Relaxed point defects in MgBe3Te4 (P-4m2)

Each is one defect in a periodic cell, named by the atoms that it adds and removes. Nearby atoms may have rearranged, and its site needn't be the most stable one. Unless it was free, the lattice is the bulk crystal's, which may come from another functional.

One interstitial H atom (Be48HMg16Te64, charge +1), loosely relaxed in r2SCAN+rVV10:
129
Lattice="8.1703 8.1703 0 -8.1703 8.1703 0 0 0 23.8263" pbc="T T T"
Te -4.091 4.091 0.011
Te 4.079 4.088 0.012
Te -4.24 8.173 0.009
Te 4.103 8.174 0.007
H 6.549 8.172 0.075
Te -8.019 8.168 0.173
Mg -4.079 6.121 1.825
Mg 0.001 6.121 1.809
Mg 4.079 6.107 1.833
Mg -4.079 10.226 1.824
Mg 0.002 10.206 1.808
Mg 4.079 10.241 1.832
Mg 0.035 2.179 1.936
Mg 0.032 14.15 1.932
Te -2.034 6.129 3.626
Te 2.038 6.128 3.628
Te 6.116 6.129 3.642
Te -2.034 10.21 3.626
Te 2.039 10.21 3.628
Te 6.116 10.21 3.643
Te -6.088 6.122 3.671
Te -6.085 10.218 3.673
Be -2.043 4.092 5.021
Be 2.054 4.098 5.035
Be -6.12 8.169 5.045
Be -2.036 8.17 5.012
Be 2.043 8.168 5.013
Be 6.133 8.169 5.03
Be -2.044 12.247 5.021
Be 2.055 12.241 5.033
Te -4.076 4.078 6.409
Te 0.002 4.089 6.398
Te -8.169 8.169 6.406
Te -4.072 8.169 6.406
Te 0.004 8.168 6.392
Te 4.085 8.169 6.396
Te 0.002 12.25 6.397
Te -4.077 12.259 6.41
Be 0.002 2.046 7.784
Be -4.079 6.125 7.787
Be 0.002 6.13 7.782
Be 4.09 6.131 7.787
Be -4.079 10.212 7.788
Be 0.002 10.208 7.78
Be 4.09 10.207 7.788
Be 0.002 14.292 7.784
Te -2.038 2.04 9.162
Te -6.124 6.125 9.158
Te -2.038 6.127 9.162
Te 2.044 6.128 9.158
Te -6.125 10.213 9.158
Te -2.037 10.212 9.161
Te 2.043 10.211 9.158
Te -2.038 14.299 9.162
Be -2.04 4.084 10.54
Be 2.045 4.085 10.538
Be -6.128 8.17 10.536
Be -2.041 8.17 10.54
Be 2.043 8.17 10.537
Be 6.133 8.17 10.541
Be -2.041 12.255 10.54
Be 2.045 12.254 10.538
Te -4.084 4.085 11.921
Te 0.003 4.086 11.92
Te 4.086 4.085 11.921
Te -8.167 8.17 11.923
Te -4.087 8.17 11.917
Te 0.002 8.17 11.92
Te 4.087 8.17 11.918
Te 0.003 12.253 11.92
Be 0.002 2.043 13.293
Be -4.086 6.129 13.292
Be 0.001 6.128 13.294
Be 4.087 6.129 13.292
Be -4.086 10.212 13.292
Be 0.001 10.212 13.294
Be 4.086 10.211 13.292
Be 0.003 14.296 13.293
Te -2.042 2.044 14.676
Te 2.043 2.046 14.678
Te -2.044 6.132 14.675
Te 2.046 6.133 14.676
Te -2.043 10.21 14.675
Te 2.045 10.208 14.677
Te -2.04 14.297 14.675
Te 2.043 14.295 14.679
Be -2.043 4.089 16.04
Be 2.044 4.091 16.045
Be -6.124 8.171 16.043
Be -2.04 8.171 16.049
Be 6.125 8.17 16.042
Be 2.043 12.25 16.046
Be -2.043 12.253 16.041
Be 2.042 8.17 16.055
Te -0.002 0.002 17.427
Te -4.081 4.083 17.434
Te -0.003 4.1 17.431
Te 4.089 4.088 17.434
Te -4.084 8.17 17.437
Te 0 8.171 17.446
Te 4.09 8.17 17.444
Te -0.003 12.243 17.432
Be 0.004 2.054 18.782
Be -4.071 6.126 18.805
Be -0.002 6.135 18.823
Be 4.079 6.127 18.81
Be -4.07 10.215 18.803
Be -0.001 10.207 18.823
Be 4.079 10.214 18.809
Be 0.004 14.29 18.781
Te -2.027 2.082 20.191
Te 2.038 2.088 20.17
Te -2.047 6.14 20.212
Te 2.048 6.127 20.206
Te -2.047 10.199 20.212
Te 2.049 10.217 20.206
Te -2.026 14.259 20.19
Te 2.036 14.256 20.171
Mg -6.13 8.172 21.854
Mg 6.045 8.17 21.871
Mg -2.061 4.11 22.023
Mg 2.044 4.096 22.025
Mg -2.119 8.17 22.045
Mg 2.017 8.172 22.004
Mg -2.062 12.23 22.022
Mg 2.045 12.248 22.025
Te -0.011 4.067 23.82
Te -0.032 8.162 23.822
Te -0.012 12.26 23.817

One interstitial H atom (Be48HMg16Te64, charge -1), relaxed in r2SCAN+rVV10:
129
Lattice="8.1703 8.1703 0 -8.1703 8.1703 0 0 0 23.8263" pbc="T T T"
Te 0.513 8.143 0.009
Te 4.564 8.188 0.036
Te 3.751 3.938 0.111
Te -7.623 8.147 0.052
Te 3.751 12.43 0.106
Mg -0.009 2.026 1.821
Mg -0.089 6.114 1.775
Mg 4.015 6.096 1.768
Mg -4.234 6.578 1.782
Mg -4.239 9.788 1.787
Mg -0.093 10.173 1.772
Mg 4.017 10.278 1.771
Mg -0.005 14.265 1.819
H -4.731 8.184 2.388
Te -2.143 6.132 3.582
Te 1.971 6.138 3.609
Te 6.064 6.127 3.598
Te -2.142 10.208 3.583
Te 1.969 10.201 3.606
Te 6.063 10.212 3.602
Te 1.962 2.125 3.698
Te 1.967 14.217 3.695
Be -2.103 4.099 4.958
Be 1.958 4.127 5.021
Be -6.214 8.17 4.963
Be -2.1 8.17 4.95
Be 1.974 8.17 4.973
Be 6.063 8.169 4.972
Be -2.102 12.243 4.957
Be 1.959 12.214 5.017
Te -0.08 4.113 6.398
Te 4.034 4.097 6.381
Te -4.143 8.169 6.357
Te -0.062 8.171 6.376
Te 4.027 8.169 6.374
Te 8.098 8.17 6.385
Te -0.08 12.23 6.396
Te 4.033 12.242 6.381
Be -0.056 2.049 7.748
Be -4.132 6.131 7.738
Be -4.132 10.208 7.737
Be -0.056 14.292 7.748
Be -0.061 6.143 7.765
Be 4.046 6.13 7.755
Be -0.061 10.2 7.764
Be 4.046 10.209 7.754
Te 1.999 2.043 9.135
Te 2 6.131 9.145
Te 2 10.209 9.144
Te 1.999 14.297 9.135
Te -2.095 6.133 9.153
Te 6.087 6.128 9.153
Te -2.095 10.207 9.152
Te 6.086 10.212 9.153
Be -2.078 4.087 10.523
Be 2.01 4.084 10.515
Be -6.16 8.17 10.512
Be -2.081 8.17 10.527
Be 2.011 8.17 10.522
Be 6.1 8.17 10.525
Be -2.078 12.252 10.523
Be 2.01 12.256 10.515
Te -0.027 4.085 11.91
Te 4.054 4.083 11.913
Te -4.116 8.17 11.911
Te -0.028 8.169 11.913
Te 4.06 8.17 11.911
Te 8.148 8.17 11.912
Te -0.027 12.254 11.91
Te 4.054 12.257 11.912
Be -0.013 2.042 13.29
Be -4.1 6.131 13.29
Be -0.013 6.128 13.291
Be 4.071 6.128 13.289
Be -4.1 10.209 13.291
Be -0.013 10.211 13.291
Be 4.071 10.212 13.289
Be -0.013 14.297 13.29
Te 2.035 2.037 14.677
Te -2.052 6.127 14.678
Te 2.036 6.128 14.677
Te 6.118 6.131 14.677
Te -2.052 10.213 14.678
Te 2.036 10.211 14.677
Te 6.119 10.209 14.677
Te 2.035 14.302 14.676
Be -2.03 4.082 16.059
Be 2.064 4.081 16.053
Be -6.144 8.169 16.069
Be -2.047 8.17 16.062
Be 2.046 8.17 16.063
Be 6.12 8.17 16.07
Be -2.03 12.258 16.058
Be 2.064 12.259 16.053
Te -4.062 4.075 17.447
Te 0.032 4.069 17.427
Te -4.097 8.169 17.441
Te 0.007 8.169 17.441
Te -4.062 12.263 17.447
Te 0.031 12.271 17.426
Te 4.083 8.168 17.464
Te 8.153 8.17 17.466
Be -4.073 6.125 18.823
Be 0.034 6.101 18.803
Be -4.071 10.212 18.824
Be 0.035 10.24 18.801
Be 0.004 2.052 18.852
Be 4.112 6.127 18.861
Be 4.112 10.209 18.859
Be 0.002 14.289 18.852
Te -1.996 6.088 20.148
Te -1.992 10.25 20.145
Te 2.057 2.057 20.209
Te -6.114 6.114 20.207
Te 2.064 6.119 20.232
Te 2.064 10.219 20.232
Te -2.025 2.05 20.265
Te -2.025 14.284 20.27
Mg -1.352 8.169 21.8
Mg -5.637 8.17 21.97
Mg 2.539 8.169 22.017
Mg -2.409 4.142 22.063
Mg 1.779 4.076 22.074
Mg 6.627 8.168 22.066
Mg -2.41 12.188 22.066
Mg 1.779 12.264 22.071
Te -3.407 8.19 23.451
Te -0.336 4.047 23.815
Te -0.332 12.243 23.816

One interstitial H atom (Be48HMg16Te64, atomic moments summing to 0.6 μB), loosely relaxed in r2SCAN+rVV10:
129
Lattice="8.1703 8.1703 0 -8.1703 8.1703 0 0 0 23.8263" pbc="T T T"
Te 0.529 8.148 0.024
Te -7.612 8.152 0.038
Te 4.578 8.184 0.034
Te 3.727 3.942 0.122
Te 3.729 12.425 0.117
Mg -0.029 2.026 1.778
Mg -0.091 6.117 1.775
Mg 4.026 6.103 1.767
Mg -4.237 6.545 1.761
Mg -4.24 9.82 1.765
Mg -0.093 10.18 1.773
Mg 4.029 10.266 1.767
Mg -0.026 14.274 1.777
H -4.841 8.18 2.345
Te -2.158 6.133 3.582
Te 1.976 6.138 3.608
Te 6.082 6.123 3.608
Te -2.157 10.206 3.584
Te 1.977 10.201 3.606
Te 6.082 10.216 3.611
Te 1.921 2.082 3.721
Te 1.926 14.258 3.72
Be -2.095 4.099 4.96
Be 2 4.134 5.017
Be -6.225 8.17 5.018
Be -2.11 8.17 4.956
Be 1.981 8.17 4.978
Be 6.067 8.169 4.972
Be -2.095 12.241 4.96
Be 2 12.207 5.015
Te -0.064 4.096 6.386
Te 4.049 4.095 6.392
Te -4.143 8.168 6.379
Te -0.064 8.17 6.373
Te 4.031 8.17 6.377
Te 8.083 8.169 6.41
Te -0.063 12.245 6.386
Te 4.049 12.243 6.392
Be -0.045 2.052 7.764
Be -4.128 6.127 7.754
Be -0.043 6.138 7.757
Be 4.05 6.133 7.761
Be -4.127 10.211 7.754
Be -0.045 10.203 7.757
Be 4.05 10.206 7.762
Be -0.047 14.288 7.765
Te 2.005 2.043 9.144
Te -2.081 6.122 9.147
Te 2.005 6.133 9.145
Te -2.082 10.217 9.149
Te 2.003 10.206 9.145
Te 2.004 14.296 9.144
Te 6.088 6.126 9.156
Te 6.09 10.214 9.154
Be -2.073 4.084 10.531
Be 2.013 4.086 10.52
Be -6.156 8.17 10.522
Be -2.066 8.169 10.519
Be 2.016 8.17 10.528
Be 6.107 8.17 10.528
Be -2.071 12.255 10.532
Be 2.015 12.253 10.519
Te -0.023 4.088 11.91
Te 4.056 4.083 11.911
Te -4.104 8.171 11.902
Te -0.025 8.17 11.912
Te 4.065 8.168 11.909
Te 8.15 8.171 11.914
Te -0.02 12.251 11.91
Te 4.055 12.258 11.914
Be -0.012 2.044 13.292
Be -4.097 6.133 13.29
Be -0.009 6.128 13.293
Be 4.075 6.127 13.29
Be -4.096 10.208 13.29
Be -0.011 10.212 13.294
Be 4.075 10.211 13.289
Be -0.014 14.296 13.29
Te 2.036 2.037 14.673
Te -2.05 6.126 14.673
Te 2.039 6.129 14.676
Te 6.119 6.132 14.677
Te -2.05 10.211 14.676
Te 2.039 10.212 14.674
Te 6.119 10.208 14.674
Te 2.033 14.3 14.671
Be -2.029 4.081 16.055
Be 2.063 4.08 16.051
Be -6.145 8.168 16.063
Be -2.049 8.168 16.059
Be 2.043 8.171 16.062
Be 6.121 8.17 16.068
Be -2.03 12.258 16.055
Be 2.063 12.259 16.052
Te -4.06 4.075 17.442
Te 0.029 4.073 17.426
Te -4.1 8.17 17.437
Te 0.001 8.17 17.439
Te -4.062 12.262 17.442
Te 0.028 12.268 17.425
Te 4.082 8.167 17.457
Te 8.152 8.17 17.463
Be 0.001 2.053 18.845
Be -4.073 6.126 18.817
Be 0.029 6.104 18.805
Be -4.074 10.212 18.818
Be 0.03 10.236 18.804
Be 0 14.288 18.846
Be 4.109 6.128 18.853
Be 4.108 10.207 18.851
Te 2.055 2.058 20.205
Te -2.003 6.092 20.158
Te 2.062 6.119 20.23
Te -2.002 10.245 20.156
Te 2.062 10.218 20.231
Te 2.056 14.282 20.203
Te -2.029 2.054 20.258
Te -2.029 14.281 20.262
Mg -1.336 8.168 21.816
Mg -5.636 8.17 21.949
Mg 2.547 8.169 22.01
Mg 6.631 8.169 22.044
Mg -2.429 4.136 22.054
Mg 1.762 4.077 22.062
Mg -2.432 12.196 22.056
Mg 1.761 12.263 22.06
Te -3.423 8.189 23.501
Te -0.353 4.062 23.813
Te -0.353 12.239 23.812
